Relaxed structures from a DFT study of anatase TiO2 with 1 Al for Ti and 1 Sb for Ti in 16 formula units; lowest arrangement found, stress-free

They can include metastable forms, forms that only their symmetry keeps from distorting, and reference structures, such as a clean host or a free molecule. Many lattices were held, and may come from another functional. Learned potentials proposed many of the starting structures, and made any amorphous part.

A crystal, started in the anatase structure (AlTi14SbO32), loosely relaxed in PBEsol with the lattice free:
{"group": "Pm", "cell": {"a": 7.562, "b": 7.545, "c": 9.561, "beta": 90.03}, "sites": [["Al", "1b", 0.5025, 0.5, 0.9956], ["O", "1a", 0.002, 0, 0.789], ["O", "1a", 0.2492, 0, 0.0418], ["O", "1a", 0.2511, 0, 0.4565], ["O", "1a", 0.4989, 0, 0.7931], ["O", "1a", 0.5009, 0, 0.2066], ["O", "1a", 0.7494, 0, 0.4572], ["O", "1a", 0.751, 0, 0.0416], ["O", "1a", 0.9994, 0, 0.2055], ["O", "1b", 0.2493, 0.5, 0.0368], ["O", "1b", 0.2517, 0.5, 0.4531], ["O", "1b", 0.5011, 0.5, 0.7966], ["O", "1b", 0.5051, 0.5, 0.1975], ["O", "1b", 0.7485, 0.5, 0.4556], ["O", "1b", 0.7504, 0.5, 0.0393], ["O", "1b", 0.9962, 0.5, 0.2037], ["O", "1b", 0.9989, 0.5, 0.7887], ["O", "2c", 0.2502, 0.246, 0.2923], ["O", "2c", 0.2507, 0.2511, 0.7075], ["O", "2c", 0.5007, 0.2509, 0.5428], ["O", "2c", 0.5018, 0.2509, 0.9591], ["O", "2c", 0.7499, 0.2488, 0.7075], ["O", "2c", 0.7504, 0.2496, 0.2925], ["O", "2c", 0.9981, 0.2482, 0.9541], ["O", "2c", 0.9999, 0.2499, 0.5419], ["Sb", "1b", 0.2526, 0.5, 0.2432], ["Ti", "1a", 0.2507, 0, 0.2426], ["Ti", "1a", 0.502, 0, 0.9981], ["Ti", "1a", 0.7497, 0, 0.249], ["Ti", "1a", 0.9974, 0, 0.9987], ["Ti", "1b", 0.7499, 0.5, 0.2488], ["Ti", "1b", 0.9887, 0.5, 0.9907], ["Ti", "2c", 0.2531, 0.2442, 0.5067], ["Ti", "2c", 0.5021, 0.2526, 0.7565], ["Ti", "2c", 0.7486, 0.2495, 0.4996], ["Ti", "2c", 0.9977, 0.248, 0.7478]]}

A crystal, started in the anatase structure (AlTi14SbO32), loosely relaxed in PBEsol with the lattice free:
{"group": "C2", "cell": {"a": 10.678, "b": 10.679, "c": 9.574, "beta": 90.02}, "sites": [["Al", "2a", 0, 0.4996, 0], ["O", "4c", 0.0001, 0.4993, 0.2008], ["O", "4c", 0.0002, 0.7504, 0.7081], ["O", "4c", 0.0005, 0.2503, 0.7082], ["O", "4c", 0.0005, 0.0014, 0.7929], ["O", "4c", 0.1239, 0.3758, 0.5446], ["O", "4c", 0.1245, 0.3758, 0.9615], ["O", "4c", 0.1245, 0.8756, 0.9576], ["O", "4c", 0.1245, 0.6247, 0.0386], ["O", "4c", 0.1247, 0.1245, 0.0426], ["O", "4c", 0.125, 0.1261, 0.456], ["O", "4c", 0.1266, 0.6229, 0.455], ["O", "4c", 0.1272, 0.8774, 0.5441], ["O", "4c", 0.2487, 0.2509, 0.2079], ["O", "4c", 0.2491, 0.2501, 0.7957], ["O", "4c", 0.2497, 0.5004, 0.2926], ["O", "4c", 0.25, 0.0001, 0.2921], ["Sb", "2b", 0, 0.7498, 0.5], ["Ti", "2a", 0, 0.0026, 0], ["Ti", "2b", 0, 0.2515, 0.5], ["Ti", "4c", 0.1224, 0.3764, 0.7566], ["Ti", "4c", 0.1238, 0.1268, 0.2504], ["Ti", "4c", 0.1263, 0.6213, 0.2364], ["Ti", "4c", 0.1295, 0.8794, 0.7576], ["Ti", "4c", 0.2468, 0.2512, 0.9996], ["Ti", "4c", 0.248, 0.5, 0.5059]]}

A crystal, started in the anatase structure (AlTi14SbO32), loosely relaxed in PBEsol with the lattice free:
{"group": "Pm", "cell": {"a": 7.55, "b": 7.55, "c": 9.582, "beta": 90.02}, "sites": [["Al", "1b", 0.0008, 0.5, 0.001], ["O", "1a", 0.0037, 0, 0.7932], ["O", "1a", 0.2491, 0, 0.5424], ["O", "1a", 0.2511, 0, 0.9559], ["O", "1a", 0.4955, 0, 0.7938], ["O", "1a", 0.5, 0, 0.2093], ["O", "1a", 0.7484, 0, 0.9568], ["O", "1a", 0.7509, 0, 0.5422], ["O", "1a", 0.9995, 0, 0.2066], ["O", "1b", 0.001, 0.5, 0.8001], ["O", "1b", 0.2487, 0.5, 0.9617], ["O", "1b", 0.2487, 0.5, 0.5429], ["O", "1b", 0.4986, 0.5, 0.797], ["O", "1b", 0.4998, 0.5, 0.2104], ["O", "1b", 0.751, 0.5, 0.9612], ["O", "1b", 0.7514, 0.5, 0.5429], ["O", "1b", 0.9995, 0.5, 0.2024], ["O", "2c", 0.0006, 0.2529, 0.4558], ["O", "2c", 0.0014, 0.251, 0.0409], ["O", "2c", 0.2493, 0.2492, 0.2916], ["O", "2c", 0.2498, 0.251, 0.7063], ["O", "2c", 0.4983, 0.2497, 0.045], ["O", "2c", 0.4992, 0.2518, 0.4566], ["O", "2c", 0.7491, 0.2547, 0.706], ["O", "2c", 0.7501, 0.2497, 0.2915], ["Sb", "1a", 0.7495, 0, 0.7495], ["Ti", "1a", 0.0067, 0, 0.0073], ["Ti", "1a", 0.2494, 0, 0.7438], ["Ti", "1a", 0.4928, 0, 0.008], ["Ti", "1b", 0.2465, 0.5, 0.7564], ["Ti", "1b", 0.4947, 0.5, 0.0005], ["Ti", "1b", 0.753, 0.5, 0.7638], ["Ti", "2c", 0.0014, 0.2547, 0.2435], ["Ti", "2c", 0.2485, 0.2538, 0.4999], ["Ti", "2c", 0.4971, 0.2524, 0.2508], ["Ti", "2c", 0.7522, 0.259, 0.4924]]}

A crystal, started in the anatase structure (AlTi14SbO32), loosely relaxed in PBEsol with the lattice free:
{"group": "P-4m2", "cell": {"a": 7.553, "c": 9.575}, "sites": [["Al", "1d", 0, 0, 0.5], ["O", "2e", 0, 0, 0.2978], ["O", "2f", 0.5, 0.5, 0.2918], ["O", "2g", 0, 0.5, 0.2941], ["O", "2g", 0, 0.5, 0.7087], ["O", "4j", 0, 0.2487, 0.4589], ["O", "4j", 0, 0.2493, 0.0419], ["O", "4k", 0.2467, 0.5, 0.5456], ["O", "4k", 0.2499, 0.5, 0.9586], ["O", "8l", 0.2486, 0.2491, 0.7933], ["Sb", "1c", 0.5, 0.5, 0.5], ["Ti", "2g", 0, 0.5, 0.4943], ["Ti", "4h", 0.246, 0.246, 0], ["Ti", "4j", 0, 0.2451, 0.2565], ["Ti", "4k", 0.2428, 0.5, 0.7584]]}

A crystal, started in the anatase structure (AlTi14SbO32), relaxed in PBEsol with the lattice free:
{"group": "Pmm2", "cell": {"a": 7.539, "b": 7.544, "c": 9.598}, "sites": [["Al", "1a", 0, 0, 0.7463], ["O", "1a", 0, 0, 0.5471], ["O", "1a", 0, 0, 0.9498], ["O", "1b", 0, 0.5, 0.5448], ["O", "1b", 0, 0.5, 0.9593], ["O", "1c", 0.5, 0, 0.5408], ["O", "1c", 0.5, 0, 0.9561], ["O", "1d", 0.5, 0.5, 0.5419], ["O", "1d", 0.5, 0.5, 0.9581], ["O", "2e", 0.2452, 0, 0.792], ["O", "2e", 0.2491, 0, 0.2065], ["O", "2f", 0.2503, 0.5, 0.2083], ["O", "2f", 0.2503, 0.5, 0.7954], ["O", "2g", 0, 0.2477, 0.292], ["O", "2g", 0, 0.2495, 0.7088], ["O", "2h", 0.5, 0.2486, 0.2915], ["O", "2h", 0.5, 0.2551, 0.7039], ["O", "4i", 0.2481, 0.2503, 0.0436], ["O", "4i", 0.2491, 0.2519, 0.4562], ["Sb", "1c", 0.5, 0, 0.7486], ["Ti", "1b", 0, 0.5, 0.7491], ["Ti", "1d", 0.5, 0.5, 0.7558], ["Ti", "2e", 0.2413, 0, 0.002], ["Ti", "2f", 0.2474, 0.5, 0.0006], ["Ti", "2g", 0, 0.2477, 0.5071], ["Ti", "2h", 0.5, 0.257, 0.4913], ["Ti", "4i", 0.2458, 0.2506, 0.2501]]}

A crystal, started in the anatase structure (AlTi14SbO32), relaxed in r2SCAN+rVV10 with the lattice free:
{"group": "Pmm2", "cell": {"a": 7.545, "b": 7.55, "c": 9.557}, "sites": [["Al", "1a", 0, 0, 0.7466], ["O", "1a", 0, 0, 0.5474], ["O", "1a", 0, 0, 0.9492], ["O", "1b", 0, 0.5, 0.5446], ["O", "1b", 0, 0.5, 0.96], ["O", "1c", 0.5, 0, 0.5408], ["O", "1c", 0.5, 0, 0.9558], ["O", "1d", 0.5, 0.5, 0.5417], ["O", "1d", 0.5, 0.5, 0.9587], ["O", "2e", 0.2457, 0, 0.79], ["O", "2e", 0.2488, 0, 0.2067], ["O", "2f", 0.2502, 0.5, 0.2087], ["O", "2f", 0.2504, 0.5, 0.7945], ["O", "2g", 0, 0.248, 0.2916], ["O", "2g", 0, 0.2487, 0.71], ["O", "2h", 0.5, 0.2488, 0.2912], ["O", "2h", 0.5, 0.2541, 0.7057], ["O", "4i", 0.2481, 0.25, 0.0426], ["O", "4i", 0.2492, 0.2514, 0.4571], ["Sb", "1c", 0.5, 0, 0.7486], ["Ti", "1b", 0, 0.5, 0.7491], ["Ti", "1d", 0.5, 0.5, 0.7553], ["Ti", "2e", 0.2413, 0, 0.0008], ["Ti", "2f", 0.2476, 0.5, 0.0005], ["Ti", "2g", 0, 0.2472, 0.5078], ["Ti", "2h", 0.5, 0.2566, 0.4918], ["Ti", "4i", 0.2457, 0.2503, 0.25]]}

A crystal, started in the anatase structure (AlTi14SbO32), relaxed in LDA with the lattice free:
{"group": "Pmm2", "cell": {"a": 7.481, "b": 7.487, "c": 9.513}, "sites": [["Al", "1a", 0, 0, 0.7464], ["O", "1a", 0, 0, 0.5467], ["O", "1a", 0, 0, 0.9501], ["O", "1b", 0, 0.5, 0.5445], ["O", "1b", 0, 0.5, 0.9595], ["O", "1c", 0.5, 0, 0.5401], ["O", "1c", 0.5, 0, 0.9566], ["O", "1d", 0.5, 0.5, 0.542], ["O", "1d", 0.5, 0.5, 0.9586], ["O", "2e", 0.245, 0, 0.7917], ["O", "2e", 0.2492, 0, 0.207], ["O", "2f", 0.2503, 0.5, 0.2086], ["O", "2f", 0.2505, 0.5, 0.795], ["O", "2g", 0, 0.2475, 0.2921], ["O", "2g", 0, 0.2493, 0.7094], ["O", "2h", 0.5, 0.2484, 0.2908], ["O", "2h", 0.5, 0.255, 0.704], ["O", "4i", 0.2481, 0.2503, 0.0433], ["O", "4i", 0.2492, 0.2522, 0.4566], ["Sb", "1c", 0.5, 0, 0.7486], ["Ti", "1b", 0, 0.5, 0.7493], ["Ti", "1d", 0.5, 0.5, 0.7553], ["Ti", "2e", 0.2415, 0, 0.0021], ["Ti", "2f", 0.2477, 0.5, 0.0006], ["Ti", "2g", 0, 0.2479, 0.5068], ["Ti", "2h", 0.5, 0.2568, 0.4913], ["Ti", "4i", 0.246, 0.2505, 0.2501]]}
